Relaxed structures from a DFT study of Au on Pt's site beside a vacancy of Se in free-standing monolayer 1T-PtSe2

They can include metastable forms and reference structures, such as a clean host or a free molecule. Learned potentials proposed many of the starting structures, and made any amorphous part.

A slab (AuPt24Se49, charge -1, net moment 2 μB), relaxed in r2SCAN+rVV10:
74
Lattice="18.4222 0 0 -9.2111 15.9541 0 0 0 19" pbc="T T F"
Se 9.211 13.446 8.038
Se 3.816 4.332 8.198
Se 14.606 4.332 8.198
Se 1.829 1.111 8.292
Se 5.521 1.071 8.27
Se 9.211 1.072 8.281
Se 12.9 1.071 8.27
Se 16.593 1.111 8.292
Se 0 4.225 8.313
Se 7.383 4.26 8.29
Se 11.038 4.26 8.289
Se -1.846 7.438 8.293
Se 1.845 7.438 8.293
Se 9.211 7.438 8.298
Se 5.535 7.456 8.304
Se 12.886 7.456 8.303
Se -3.694 10.622 8.297
Se 0 10.629 8.28
Se 3.693 10.622 8.298
Se 7.352 10.61 8.297
Se 11.07 10.61 8.296
Se -5.53 13.817 8.261
Se -1.844 13.824 8.266
Se 1.843 13.824 8.266
Se 5.529 13.817 8.261
Pt 3.679 0.002 9.58
Pt 7.363 -0.001 9.593
Pt 11.058 -0.001 9.593
Pt 14.743 0.003 9.581
Au 0 0.058 9.605
Pt 1.85 3.197 9.578
Pt 5.526 3.197 9.596
Pt 9.211 3.186 9.622
Pt 12.895 3.197 9.596
Pt 16.572 3.197 9.578
Pt 0 6.37 9.611
Pt 3.687 6.374 9.611
Pt 7.369 6.379 9.625
Pt 11.052 6.379 9.624
Pt 14.735 6.374 9.611
Pt -5.523 9.568 9.64
Pt -1.841 9.566 9.612
Pt 1.84 9.567 9.612
Pt 5.522 9.569 9.641
Pt 9.211 9.566 9.614
Pt 7.374 12.746 9.575
Pt 11.047 12.746 9.575
Pt -3.687 12.763 9.596
Pt -0.001 12.762 9.595
Pt 3.686 12.763 9.597
Se 3.66 2.135 10.9
Se 7.353 2.114 10.936
Se 11.068 2.114 10.936
Se 14.762 2.135 10.9
Se -1.835 5.277 10.914
Se 1.834 5.276 10.914
Se 5.525 5.31 10.94
Se 9.211 5.31 10.948
Se 12.897 5.31 10.939
Se -0.001 8.509 10.938
Se -1.841 11.704 10.924
Se 1.839 11.704 10.924
Se 9.211 11.703 10.91
Se -7.383 14.883 10.883
Se -3.693 14.892 10.909
Se -0.001 14.891 10.913
Se 3.692 14.892 10.909
Se 7.383 14.883 10.883
Se -3.658 8.494 10.962
Se 3.657 8.494 10.962
Se 7.37 8.507 10.952
Se 11.051 8.507 10.951
Se -5.518 11.722 10.952
Se 5.517 11.722 10.952

A slab (AuPt24Se49, charge -1, net moment 2 μB), relaxed in HSE06:
74
Lattice="18.4601 0 0 -9.23 15.9869 0 0 0 19" pbc="T T F"
Se 9.23 13.425 8.046
Se 3.833 4.351 8.231
Se 14.627 4.351 8.23
Se 1.833 1.116 8.333
Se 5.536 1.078 8.304
Se 9.23 1.078 8.314
Se 12.924 1.078 8.304
Se 16.627 1.116 8.331
Se 7.402 4.274 8.323
Se 11.058 4.273 8.323
Se -1.85 7.458 8.329
Se 1.851 7.458 8.329
Se 5.55 7.476 8.336
Se 9.23 7.456 8.328
Se 12.911 7.476 8.336
Se -3.701 10.648 8.33
Se 3.701 10.648 8.331
Se 7.366 10.631 8.328
Se 11.094 10.631 8.328
Se 0 10.655 8.313
Se -5.538 13.847 8.292
Se 5.539 13.847 8.293
Se -1.847 13.857 8.299
Se 1.847 13.857 8.299
Se 0 4.241 8.355
Pt 3.688 0.005 9.592
Pt 7.38 0.003 9.605
Pt 11.08 0.003 9.605
Pt 14.772 0.005 9.592
Au 0 0.054 9.614
Pt 1.865 3.214 9.593
Pt 5.546 3.209 9.607
Pt 9.23 3.196 9.635
Pt 12.914 3.209 9.607
Pt 16.595 3.214 9.592
Pt 0 6.389 9.627
Pt 3.701 6.397 9.623
Pt 7.387 6.397 9.635
Pt 11.074 6.397 9.635
Pt 14.76 6.397 9.623
Pt -1.844 9.591 9.625
Pt 1.845 9.591 9.625
Pt 9.23 9.587 9.623
Pt -3.693 12.793 9.608
Pt 0 12.792 9.605
Pt 3.693 12.793 9.608
Pt 7.388 12.765 9.581
Pt 11.073 12.765 9.581
Pt -5.533 9.591 9.653
Pt 5.534 9.591 9.653
Se 3.679 2.144 10.889
Se 7.373 2.121 10.927
Se 11.087 2.121 10.927
Se 14.781 2.144 10.888
Se -1.845 5.301 10.904
Se 1.846 5.302 10.906
Se 5.541 5.327 10.93
Se 9.23 5.326 10.94
Se 12.92 5.327 10.93
Se 0 8.534 10.93
Se 7.387 8.528 10.941
Se 11.074 8.528 10.941
Se -5.523 11.746 10.944
Se -1.842 11.732 10.915
Se 1.843 11.733 10.915
Se 5.523 11.746 10.944
Se 9.23 11.728 10.894
Se -7.399 14.91 10.864
Se -3.698 14.925 10.899
Se 0 14.924 10.903
Se 3.699 14.925 10.899
Se 7.399 14.909 10.864
Se -3.665 8.518 10.954
Se 3.665 8.518 10.954

A slab (AuPt24Se49, charge -1), relaxed in HSE06:
74
Lattice="18.4601 0 0 -9.23 15.9869 0 0 0 19" pbc="T T F"
Se 9.23 13.399 8.038
Se 1.829 1.116 8.326
Se 5.53 1.078 8.315
Se 9.23 1.078 8.327
Se 12.93 1.078 8.315
Se 16.632 1.116 8.326
Se 0 4.255 8.344
Se 3.805 4.34 8.251
Se 7.401 4.267 8.34
Se 11.059 4.267 8.34
Se 14.654 4.34 8.251
Se 9.23 7.446 8.341
Se -1.852 7.464 8.333
Se 1.852 7.464 8.333
Se 5.548 7.469 8.347
Se 12.912 7.469 8.347
Se -3.703 10.648 8.337
Se 3.703 10.648 8.337
Se 7.367 10.626 8.334
Se 11.093 10.625 8.333
Se 0 10.659 8.32
Se -5.541 13.845 8.296
Se 5.541 13.846 8.296
Se -1.848 13.86 8.307
Se 1.848 13.861 8.307
Pt 3.68 0.004 9.596
Pt 7.377 0.004 9.615
Pt 11.084 0.004 9.615
Pt 14.781 0.004 9.596
Au 0 0.057 9.614
Pt -1.844 3.221 9.589
Pt 1.844 3.221 9.59
Pt 5.531 3.206 9.621
Pt 12.929 3.206 9.622
Pt -3.694 6.397 9.633
Pt 0 6.397 9.628
Pt 3.694 6.397 9.633
Pt 7.384 6.392 9.649
Pt 11.076 6.392 9.649
Pt -1.845 9.595 9.631
Pt 1.845 9.595 9.631
Pt 9.23 9.581 9.63
Pt -3.695 12.794 9.613
Pt 0 12.795 9.613
Pt 3.696 12.794 9.614
Pt 7.389 12.759 9.583
Pt 11.071 12.759 9.582
Pt 9.23 3.193 9.651
Pt -5.534 9.589 9.66
Pt 5.534 9.589 9.66
Se 3.658 2.139 10.898
Se 7.368 2.121 10.938
Se 11.092 2.121 10.938
Se 14.802 2.139 10.899
Se -1.836 5.304 10.911
Se 1.835 5.304 10.912
Se 5.532 5.325 10.942
Se 12.928 5.325 10.942
Se 0 8.537 10.936
Se 7.386 8.526 10.949
Se 11.075 8.526 10.949
Se -5.525 11.746 10.948
Se -1.843 11.736 10.921
Se 1.844 11.736 10.921
Se 5.525 11.746 10.949
Se 9.23 11.723 10.897
Se -7.408 14.907 10.864
Se -3.705 14.926 10.905
Se 0 14.927 10.912
Se 3.706 14.926 10.905
Se 7.408 14.907 10.864
Se 9.23 5.323 10.955
Se -3.662 8.518 10.962
Se 3.662 8.518 10.962

A slab (AuPt24Se49, charge -2, net moment 1 μB), relaxed in r2SCAN+rVV10:
74
Lattice="18.4222 0 0 -9.2111 15.9541 0 0 0 19" pbc="T T F"
Se 16.291 1.294 8.001
Se 9.242 13.461 8.038
Au 9.13 15.9 8.041
Se 2.068 1.234 8.061
Se -0.002 4.253 8.239
Se 3.801 4.332 8.213
Se 14.61 4.35 8.211
Se 5.557 13.827 8.25
Se 5.533 1.069 8.289
Se 9.207 1.077 8.323
Se 12.877 1.079 8.276
Se 7.388 4.25 8.336
Se 11.021 4.257 8.334
Se 5.544 7.436 8.315
Se 9.212 7.42 8.341
Se 12.882 7.442 8.332
Se -1.857 7.453 8.291
Se 1.858 7.453 8.281
Se -3.697 10.627 8.316
Se 0.002 10.642 8.285
Se 3.706 10.633 8.295
Se 7.374 10.586 8.289
Se 11.071 10.575 8.304
Se -5.541 13.811 8.272
Se -1.845 13.837 8.304
Se 1.849 13.841 8.294
Pt 14.782 0.017 9.544
Pt -1.854 3.232 9.492
Pt 1.841 3.214 9.491
Pt 3.625 0.004 9.556
Pt 11.065 0.001 9.631
Pt 5.502 3.188 9.62
Pt 12.91 3.196 9.613
Pt -3.679 6.38 9.633
Pt 0.003 6.379 9.58
Pt 3.681 6.378 9.621
Pt -1.836 9.577 9.622
Pt 1.849 9.579 9.609
Pt 5.529 9.571 9.64
Pt 9.214 9.559 9.642
Pt 11.058 12.736 9.591
Pt -3.695 12.77 9.619
Pt 0.006 12.769 9.616
Pt 3.71 12.776 9.598
Pt 7.392 12.758 9.569
Pt -1.855 15.952 9.639
Pt 9.207 3.18 9.676
Pt 7.365 6.371 9.662
Pt 11.054 6.373 9.668
Pt -5.517 9.565 9.665
Se 3.597 2.126 10.877
Se 14.81 2.137 10.869
Se -1.798 5.272 10.903
Se 1.807 5.267 10.892
Se 0.011 8.51 10.93
Se -1.838 11.709 10.941
Se 1.861 11.712 10.928
Se 5.544 11.732 10.934
Se 9.213 11.707 10.922
Se -7.305 14.821 10.928
Se 7.276 14.819 10.924
Se -3.732 14.894 10.934
Se 3.74 14.896 10.92
Se 7.336 2.11 10.973
Se 11.082 2.112 10.968
Se 5.502 5.307 10.963
Se 9.208 5.311 10.999
Se 12.917 5.307 10.968
Se -3.645 8.504 10.983
Se 3.662 8.509 10.962
Se 7.36 8.511 10.973
Se 11.06 8.509 10.986
Se -5.519 11.72 10.966
Se 0.004 14.877 10.965

A slab (AuPt24Se49, charge -2, net moment 1 μB), relaxed in r2SCAN+rVV10:
74
Lattice="18.4222 0 0 -9.2111 15.9541 0 0 0 19" pbc="T T F"
Se 9.207 13.369 8.018
Se 3.873 4.371 8.159
Se 14.547 4.367 8.163
Se 1.81 1.104 8.296
Se 5.511 1.071 8.285
Se 9.207 1.075 8.302
Se 12.903 1.07 8.285
Se 16.603 1.103 8.294
Se -0.004 4.223 8.312
Se 7.39 4.254 8.315
Se 11.026 4.254 8.315
Se -1.854 7.44 8.298
Se 1.847 7.44 8.299
Se 9.208 7.428 8.325
Se 5.537 7.454 8.322
Se 12.878 7.454 8.322
Se -3.705 10.619 8.313
Se -0.004 10.629 8.285
Se 3.698 10.619 8.314
Se 7.353 10.601 8.313
Se 11.062 10.601 8.313
Se -5.539 13.809 8.271
Se -1.85 13.823 8.274
Se 1.842 13.823 8.274
Se 5.531 13.808 8.272
Pt 3.664 0.002 9.586
Pt 7.356 -0.001 9.605
Pt 11.058 -0.001 9.605
Pt 14.75 0.001 9.587
Au -0.005 0.074 9.631
Pt -1.822 3.19 9.581
Pt 1.814 3.19 9.582
Pt 5.511 3.192 9.611
Pt 12.903 3.191 9.612
Pt -0.004 6.368 9.608
Pt 3.679 6.372 9.621
Pt 7.362 6.371 9.648
Pt 11.052 6.371 9.648
Pt 14.736 6.372 9.621
Pt -1.845 9.565 9.621
Pt 1.838 9.565 9.62
Pt 9.207 9.558 9.635
Pt 7.372 12.733 9.585
Pt 11.042 12.733 9.585
Pt -3.693 12.763 9.608
Pt -0.004 12.762 9.602
Pt 3.685 12.763 9.608
Pt 9.208 3.18 9.654
Pt 5.521 9.568 9.662
Pt 12.893 9.568 9.662
Se 3.631 2.137 10.896
Se 14.784 2.136 10.897
Se -1.834 5.267 10.902
Se 1.827 5.267 10.902
Se 5.509 5.302 10.949
Se 12.906 5.302 10.95
Se -0.004 8.508 10.944
Se -1.843 11.705 10.933
Se 1.835 11.705 10.933
Se 9.207 11.698 10.927
Se -7.396 14.885 10.888
Se -3.702 14.892 10.918
Se -0.004 14.888 10.922
Se 3.694 14.892 10.919
Se 7.388 14.884 10.889
Se 7.34 2.1 10.964
Se 11.076 2.1 10.965
Se 9.207 5.303 10.975
Se -3.65 8.49 10.982
Se 3.643 8.49 10.982
Se 7.363 8.503 10.972
Se 11.052 8.503 10.972
Se -5.521 11.734 10.974
Se 5.513 11.734 10.975

A slab (AuPt24Se49, charge -1), relaxed in HSE06:
74
Lattice="18.4601 0 0 -9.23 15.9869 0 0 0 19" pbc="T T F"
Se 9.231 13.366 8.019
Se 1.819 1.118 8.3
Se 5.523 1.085 8.326
Se 9.232 1.082 8.346
Se 12.94 1.085 8.328
Se 16.642 1.119 8.301
Se 0 4.289 8.302
Se 3.753 4.319 8.29
Se 14.711 4.318 8.295
Se -1.856 7.479 8.331
Se 1.857 7.479 8.329
Se 7.371 10.617 8.337
Se 11.092 10.617 8.338
Se -3.705 10.653 8.344
Se 0.001 10.671 8.324
Se 3.707 10.653 8.343
Se -5.543 13.847 8.293
Se 5.545 13.847 8.293
Se -1.849 13.87 8.315
Se 1.851 13.87 8.315
Se 7.396 4.259 8.37
Se 11.067 4.259 8.371
Se 9.232 7.43 8.365
Se 5.548 7.459 8.362
Se 12.915 7.459 8.363
Pt 3.665 0.008 9.59
Pt 7.372 0.011 9.626
Pt 11.091 0.011 9.627
Pt 14.797 0.008 9.592
Au 0.001 0.078 9.612
Pt -1.798 3.236 9.567
Pt 1.8 3.236 9.564
Pt 5.503 3.202 9.645
Pt 12.96 3.202 9.648
Pt -3.68 6.397 9.648
Pt 0.001 6.413 9.613
Pt 3.682 6.397 9.645
Pt -1.845 9.605 9.636
Pt 1.847 9.605 9.635
Pt 9.231 9.574 9.639
Pt -3.699 12.801 9.617
Pt 0.001 12.805 9.62
Pt 3.701 12.801 9.617
Pt 7.394 12.754 9.577
Pt 11.069 12.754 9.577
Pt 9.231 3.191 9.678
Pt 7.379 6.384 9.674
Pt 11.083 6.385 9.675
Pt -5.533 9.589 9.667
Pt 5.536 9.588 9.666
Se 3.611 2.134 10.906
Se 14.851 2.133 10.909
Se -1.81 5.308 10.912
Se 1.813 5.307 10.91
Se 0.002 8.544 10.936
Se -1.844 11.745 10.926
Se 1.847 11.745 10.926
Se 5.53 11.75 10.95
Se 9.231 11.722 10.896
Se -5.527 11.75 10.95
Se -7.421 14.91 10.853
Se -3.72 14.934 10.906
Se 0.001 14.935 10.921
Se 3.723 14.933 10.906
Se 7.423 14.909 10.854
Se 7.358 2.125 10.953
Se 11.104 2.124 10.955
Se 5.514 5.325 10.961
Se 9.231 5.321 10.981
Se 12.948 5.325 10.963
Se -3.656 8.521 10.968
Se 3.659 8.521 10.967
Se 7.384 8.526 10.962
Se 11.078 8.527 10.962

A slab (AuPt24Se49, charge -2, net moment 1 μB), relaxed in HSE06:
74
Lattice="18.4601 0 0 -9.23 15.9869 0 0 0 19" pbc="T T F"
Se 4.098 4.505 8.029
Se 9.225 13.387 8.039
Se 1.802 1.115 8.344
Se 5.53 1.08 8.292
Se 9.231 1.084 8.326
Se 12.922 1.079 8.324
Se 16.616 1.108 8.335
Se 7.424 4.272 8.324
Se 14.624 4.348 8.251
Se -1.864 7.458 8.332
Se 1.85 7.456 8.314
Se 5.562 7.489 8.334
Se 9.243 7.455 8.344
Se -3.71 10.643 8.338
Se 3.708 10.644 8.338
Se 7.367 10.624 8.344
Se 11.092 10.626 8.345
Se -0.008 10.652 8.306
Se -5.548 13.837 8.292
Se 5.538 13.841 8.304
Se -1.855 13.854 8.292
Se 1.843 13.856 8.297
Se -0.013 4.227 8.361
Se 11.061 4.27 8.351
Se 12.909 7.472 8.36
Pt 3.677 0.014 9.578
Pt 7.372 0.004 9.598
Pt 11.075 -0.001 9.614
Pt 14.769 -0.001 9.607
Au -0.016 0.053 9.629
Pt 1.78 3.173 9.631
Pt 5.553 3.218 9.574
Pt 12.917 3.202 9.636
Pt 16.594 3.211 9.597
Pt 0.004 6.383 9.614
Pt 3.713 6.402 9.587
Pt 7.388 6.394 9.634
Pt 14.762 6.393 9.642
Pt -1.847 9.589 9.628
Pt 1.842 9.586 9.616
Pt 9.23 9.583 9.64
Pt -3.699 12.794 9.609
Pt -0.006 12.79 9.601
Pt 3.688 12.789 9.613
Pt 7.382 12.756 9.593
Pt 11.068 12.762 9.588
Pt 9.233 3.193 9.658
Pt 11.075 6.393 9.66
Pt -5.535 9.59 9.672
Pt 5.535 9.592 9.67
Se 3.664 2.173 10.833
Se 7.364 2.107 10.938
Se 14.786 2.13 10.913
Se -1.834 5.298 10.906
Se 1.865 5.283 10.85
Se 5.53 5.322 10.896
Se 0.003 8.531 10.923
Se -1.844 11.734 10.914
Se 1.835 11.729 10.911
Se 9.225 11.727 10.908
Se -7.405 14.918 10.857
Se -3.705 14.931 10.89
Se -0.009 14.919 10.901
Se 3.69 14.917 10.91
Se 7.39 14.903 10.882
Se 11.099 2.098 10.962
Se 9.223 5.321 10.954
Se 12.924 5.321 10.956
Se -3.658 8.518 10.97
Se 3.648 8.516 10.963
Se 7.381 8.522 10.95
Se 11.073 8.528 10.963
Se -5.525 11.753 10.954
Se 5.514 11.767 10.971

A slab (AuPt24Se49, charge -2, net moment 1 μB), relaxed in HSE06:
74
Lattice="18.4601 0 0 -9.23 15.9869 0 0 0 19" pbc="T T F"
Se 2.116 1.247 8.047
Se 16.316 1.273 8.025
Au 9.192 15.957 8.023
Se 9.243 13.493 8.067
Se 3.841 4.355 8.215
Se 14.614 4.361 8.214
Se 5.555 1.072 8.309
Se 12.902 1.075 8.307
Se -0.002 4.255 8.251
Se -1.865 7.466 8.301
Se 1.866 7.467 8.297
Se 5.56 7.46 8.34
Se 12.901 7.462 8.347
Se 7.385 10.611 8.319
Se 11.085 10.603 8.325
Se -3.708 10.65 8.33
Se 0.001 10.663 8.302
Se 3.712 10.654 8.321
Se -5.554 13.841 8.294
Se 5.56 13.849 8.287
Se -1.85 13.865 8.326
Se 1.852 13.867 8.323
Se 9.229 1.076 8.353
Se 7.412 4.264 8.355
Se 11.042 4.267 8.354
Se 9.23 7.442 8.36
Pt 1.866 3.226 9.473
Pt 16.589 3.233 9.477
Pt 3.648 0.006 9.554
Pt 14.803 0.01 9.556
Pt 5.53 3.199 9.613
Pt 12.925 3.202 9.61
Pt 0.001 6.386 9.567
Pt 3.696 6.395 9.615
Pt 14.765 6.394 9.62
Pt -1.844 9.593 9.612
Pt 1.849 9.594 9.607
Pt 5.539 9.591 9.647
Pt 9.232 9.582 9.645
Pt -3.705 12.794 9.616
Pt 0.002 12.792 9.616
Pt 3.711 12.797 9.609
Pt 7.396 12.777 9.584
Pt 11.076 12.766 9.59
Pt -1.858 15.983 9.642
Pt 1.857 15.985 9.64
Pt 9.228 3.187 9.677
Pt 7.384 6.388 9.662
Pt 11.075 6.389 9.665
Pt -5.533 9.587 9.658
Se 3.623 2.138 10.842
Se 14.829 2.145 10.842
Se -1.811 5.284 10.862
Se 1.815 5.281 10.856
Se 5.518 5.32 10.938
Se 12.94 5.32 10.94
Se 0.005 8.522 10.899
Se 3.664 8.525 10.942
Se -5.534 11.743 10.939
Se -1.846 11.727 10.915
Se 1.855 11.728 10.911
Se 5.544 11.749 10.928
Se 9.232 11.732 10.906
Se 7.29 14.844 10.914
Se -7.315 14.852 10.905
Se -3.737 14.919 10.916
Se 0.001 14.902 10.948
Se 3.737 14.919 10.915
Se 7.355 2.115 10.955
Se 11.102 2.116 10.953
Se 9.228 5.323 10.977
Se -3.656 8.522 10.951
Se 7.377 8.529 10.957
Se 11.082 8.528 10.962

A slab (AuPt24Se49, charge +2, net moment 1 μB), relaxed in rev-vdW-DF2:
74
Lattice="18.5935 0 0 -9.2967 16.1024 0 0 0 19" pbc="T T F"
Se 9.297 13.671 8.077
Se 1.857 1.09 8.25
Se 5.57 1.072 8.246
Se 13.023 1.071 8.247
Se -0.001 4.291 8.244
Se 7.432 4.292 8.247
Se 11.161 4.292 8.247
Se 9.297 7.511 8.234
Se 7.428 10.72 8.232
Se 11.166 10.72 8.231
Se -5.566 13.958 8.234
Se 5.566 13.958 8.235
Se 9.297 1.07 8.258
Se 16.735 1.091 8.251
Se 3.718 4.299 8.278
Se 14.875 4.299 8.278
Se -1.852 7.516 8.256
Se 1.852 7.516 8.256
Se 5.569 7.518 8.25
Se 13.024 7.518 8.25
Se -3.709 10.737 8.263
Se 0 10.735 8.278
Se 3.709 10.736 8.264
Se -1.854 13.955 8.266
Se 1.855 13.955 8.267
Pt 1.867 3.227 9.525
Pt 16.725 3.227 9.525
Pt 7.45 12.879 9.542
Pt 11.143 12.879 9.541
Au 0 0.047 9.595
Pt 7.434 0.004 9.583
Pt 11.16 0.004 9.584
Pt 5.568 3.231 9.57
Pt 9.297 3.22 9.579
Pt 13.025 3.231 9.57
Pt 0 6.438 9.582
Pt 3.72 6.431 9.576
Pt 7.436 6.444 9.569
Pt 11.158 6.444 9.568
Pt 14.873 6.431 9.576
Pt -5.571 9.666 9.584
Pt -1.858 9.658 9.596
Pt 1.858 9.658 9.596
Pt 5.572 9.666 9.585
Pt 9.297 9.663 9.558
Pt -3.718 12.884 9.583
Pt 0 12.883 9.599
Pt 3.718 12.884 9.584
Pt -5.577 16.099 9.57
Pt 5.577 16.099 9.571
Se 3.673 2.149 10.892
Se 14.92 2.149 10.893
Se 7.422 2.163 10.893
Se 11.171 2.163 10.894
Se -1.838 5.321 10.897
Se 1.838 5.32 10.896
Se 5.587 5.373 10.917
Se 9.297 5.378 10.895
Se 13.007 5.373 10.917
Se -3.722 8.569 10.905
Se 0 8.577 10.923
Se 3.721 8.569 10.905
Se 7.445 8.589 10.896
Se 11.149 8.589 10.895
Se -5.593 11.823 10.898
Se -1.867 11.807 10.921
Se 1.866 11.807 10.921
Se 5.593 11.822 10.899
Se 9.297 11.804 10.892
Se -7.439 15.018 10.895
Se -3.73 15.035 10.906
Se 0 15.043 10.912
Se 3.729 15.035 10.907
Se 7.439 15.018 10.896

A slab (AuPt63Se127, charge +2, net moment 1 μB), relaxed in r2SCAN+rVV10:
191
Lattice="29.4756 0 0 -14.7378 25.5266 0 0 0 19" pbc="T T F"
Se 14.738 23.128 8.042
Se 1.841 1.102 8.21
Se 5.518 1.065 8.223
Se 9.208 1.056 8.246
Se 20.267 1.056 8.246
Se 23.958 1.065 8.223
Se 27.634 1.102 8.21
Se 11.044 4.245 8.237
Se 14.738 4.243 8.237
Se 18.432 4.245 8.237
Se 0 4.258 8.225
Se 7.354 4.253 8.234
Se 22.122 4.253 8.234
Se 5.51 7.441 8.249
Se 9.198 7.442 8.234
Se 12.89 7.439 8.226
Se 16.585 7.439 8.226
Se 20.278 7.442 8.234
Se 23.965 7.441 8.249
Se 11.042 10.637 8.233
Se 14.738 10.635 8.224
Se 18.434 10.637 8.233
Se 12.889 13.83 8.232
Se 16.587 13.83 8.232
Se 11.043 17.025 8.246
Se 14.738 17.015 8.224
Se 18.432 17.025 8.246
Se -9.202 20.209 8.249
Se 9.202 20.209 8.25
Se 12.887 20.196 8.212
Se 16.589 20.196 8.212
Se -11.044 23.404 8.205
Se -7.363 23.397 8.248
Se 7.363 23.398 8.248
Se 11.044 23.405 8.205
Se 12.895 1.052 8.257
Se 16.58 1.052 8.257
Se 3.672 4.26 8.262
Se 25.804 4.26 8.262
Se -1.833 7.449 8.257
Se 1.833 7.449 8.257
Se -3.673 10.64 8.277
Se 0 10.641 8.29
Se 3.673 10.64 8.277
Se 7.351 10.635 8.256
Se 22.124 10.635 8.256
Se -5.515 13.83 8.281
Se -1.838 13.83 8.304
Se 1.838 13.83 8.304
Se 5.515 13.83 8.281
Se 9.197 13.831 8.255
Se 20.278 13.831 8.254
Se -7.358 17.02 8.273
Se -3.679 17.018 8.302
Se 0 17.017 8.314
Se 3.679 17.018 8.302
Se 7.358 17.02 8.273
Se -5.521 20.206 8.282
Se -1.84 20.204 8.304
Se 1.84 20.204 8.304
Se 5.521 20.206 8.282
Se -3.682 23.392 8.276
Se 0 23.391 8.286
Se 3.681 23.392 8.276
Pt 3.679 0.002 9.536
Pt 25.796 0.002 9.537
Pt -1.846 3.201 9.519
Pt 1.846 3.201 9.518
Pt 12.894 9.571 9.549
Pt 16.582 9.571 9.548
Pt 14.738 12.763 9.55
Pt 14.738 19.144 9.538
Pt 12.911 22.335 9.512
Pt 16.565 22.335 9.511
Pt 7.36 0.003 9.564
Pt 11.05 0.001 9.585
Pt 14.738 0.002 9.592
Pt 18.426 0.001 9.585
Pt 22.116 0.003 9.564
Au 0 0.072 9.552
Pt 5.508 3.198 9.554
Pt 9.201 3.188 9.565
Pt 12.893 3.191 9.567
Pt 16.583 3.191 9.567
Pt 20.274 3.188 9.565
Pt 23.968 3.198 9.554
Pt 0 6.377 9.578
Pt 3.679 6.365 9.574
Pt 7.361 6.378 9.564
Pt 11.048 6.379 9.555
Pt 14.738 6.38 9.551
Pt 18.427 6.38 9.555
Pt 22.114 6.378 9.564
Pt 25.797 6.365 9.574
Pt -5.519 9.566 9.588
Pt -1.841 9.568 9.603
Pt 1.841 9.568 9.603
Pt 5.519 9.566 9.589
Pt 9.206 9.569 9.565
Pt 20.269 9.569 9.565
Pt -7.367 12.76 9.588
Pt -3.684 12.761 9.615
Pt 0 12.761 9.626
Pt 3.684 12.761 9.615
Pt 7.366 12.76 9.589
Pt 11.051 12.763 9.563
Pt 18.425 12.763 9.563
Pt -9.21 15.955 9.583
Pt -5.528 15.953 9.613
Pt -1.843 15.954 9.633
Pt 1.843 15.954 9.633
Pt 5.528 15.953 9.613
Pt 9.21 15.955 9.584
Pt 12.895 15.956 9.558
Pt 16.581 15.956 9.557
Pt -7.372 19.146 9.595
Pt -3.687 19.146 9.622
Pt 0 19.146 9.633
Pt 3.687 19.146 9.622
Pt 7.371 19.146 9.595
Pt -11.053 19.152 9.568
Pt 11.053 19.152 9.568
Pt -9.216 22.341 9.56
Pt -5.531 22.338 9.595
Pt -1.844 22.337 9.615
Pt 1.844 22.337 9.615
Pt 5.531 22.338 9.595
Pt 9.215 22.341 9.56
Se -12.912 24.468 10.85
Se 3.63 2.123 10.875
Se 7.341 2.137 10.881
Se 11.041 2.141 10.892
Se 14.738 2.142 10.897
Se 18.434 2.141 10.892
Se 22.135 2.137 10.881
Se 25.846 2.124 10.875
Se -1.815 5.266 10.897
Se 1.815 5.266 10.897
Se 5.525 5.311 10.909
Se 9.205 5.32 10.886
Se 12.893 5.325 10.879
Se 16.582 5.325 10.879
Se 20.271 5.32 10.885
Se 23.951 5.311 10.909
Se -3.683 8.478 10.91
Se 0 8.489 10.926
Se 3.683 8.478 10.91
Se 7.372 8.497 10.897
Se 11.055 8.506 10.879
Se 14.738 8.509 10.87
Se 18.42 8.506 10.879
Se 22.103 8.497 10.897
Se -5.535 11.682 10.919
Se -1.846 11.684 10.942
Se 1.846 11.684 10.942
Se 5.535 11.682 10.919
Se 9.219 11.691 10.896
Se 12.899 11.696 10.875
Se 16.577 11.696 10.875
Se 20.256 11.691 10.895
Se -7.382 14.883 10.919
Se -3.694 14.883 10.948
Se 3.694 14.883 10.948
Se 7.382 14.883 10.919
Se 11.064 14.888 10.892
Se 14.738 14.889 10.877
Se 18.412 14.888 10.892
Se -9.227 18.086 10.906
Se -5.542 18.083 10.937
Se 5.541 18.083 10.937
Se 9.227 18.086 10.906
Se 12.905 18.088 10.88
Se 16.57 18.088 10.88
Se -11.078 21.3 10.878
Se -7.39 21.284 10.909
Se -3.697 21.282 10.937
Se 0 21.282 10.948
Se 3.697 21.282 10.937
Se 7.39 21.284 10.909
Se 11.078 21.301 10.878
Se 14.738 21.276 10.863
Se -9.237 24.473 10.879
Se -5.546 24.478 10.905
Se -1.848 24.478 10.923
Se 1.848 24.478 10.923
Se 5.546 24.478 10.905
Se 9.237 24.473 10.879
Se 12.912 24.468 10.85
Se 0 14.884 10.958
Se -1.849 18.084 10.956
Se 1.849 18.084 10.956
